Relaxed crystal structures

AgCuCdSiTe4 (I-4), relaxed in HSE06+D3:
{"group": "I-4", "cell": {"a": 6.15, "c": 11.959}, "sites": [["Ag", "2a", 0, 0, 0], ["Cu", "2b", 0, 0, 0.5], ["Cd", "2c", 0, 0.5, 0.25], ["Si", "2d", 0, 0.5, 0.75], ["Te", "8g", 0.2158, 0.2592, 0.6227]]}

AgCuZnGeTe4 (I-4), relaxed in HSE06+D3:
{"group": "I-4", "cell": {"a": 6.018, "c": 12.173}, "sites": [["Ag", "2a", 0, 0, 0], ["Cu", "2b", 0, 0, 0.5], ["Zn", "2c", 0, 0.5, 0.25], ["Ge", "2d", 0, 0.5, 0.75], ["Te", "8g", 0.2338, 0.2419, 0.625]]}

Cu2GaAlS4 (I-4), relaxed in HSE06+D3:
{"group": "I-4", "cell": {"a": 5.28, "c": 10.374}, "sites": [["Cu", "2a", 0, 0, 0], ["Cu", "2c", 0, 0.5, 0.25], ["Ga", "2b", 0, 0, 0.5], ["Al", "2d", 0, 0.5, 0.75], ["S", "8g", 0.2438, 0.252, 0.6261]]}

Cu2GaAlSe4 (I-4), relaxed in HSE06+D3:
{"group": "I-4", "cell": {"a": 5.56, "c": 10.914}, "sites": [["Cu", "2a", 0, 0, 0], ["Cu", "2c", 0, 0.5, 0.25], ["Ga", "2b", 0, 0, 0.5], ["Al", "2d", 0, 0.5, 0.75], ["Se", "8g", 0.2485, 0.2521, 0.8741]]}

LiCuGa2S4 (I-4), relaxed in HSE06+D3:
{"group": "I-4", "cell": {"a": 5.357, "c": 10.336}, "sites": [["Li", "2a", 0, 0, 0], ["Cu", "2c", 0, 0.5, 0.25], ["Ga", "2b", 0, 0, 0.5], ["Ga", "2d", 0, 0.5, 0.75], ["S", "8g", 0.2419, 0.2473, 0.6261]]}
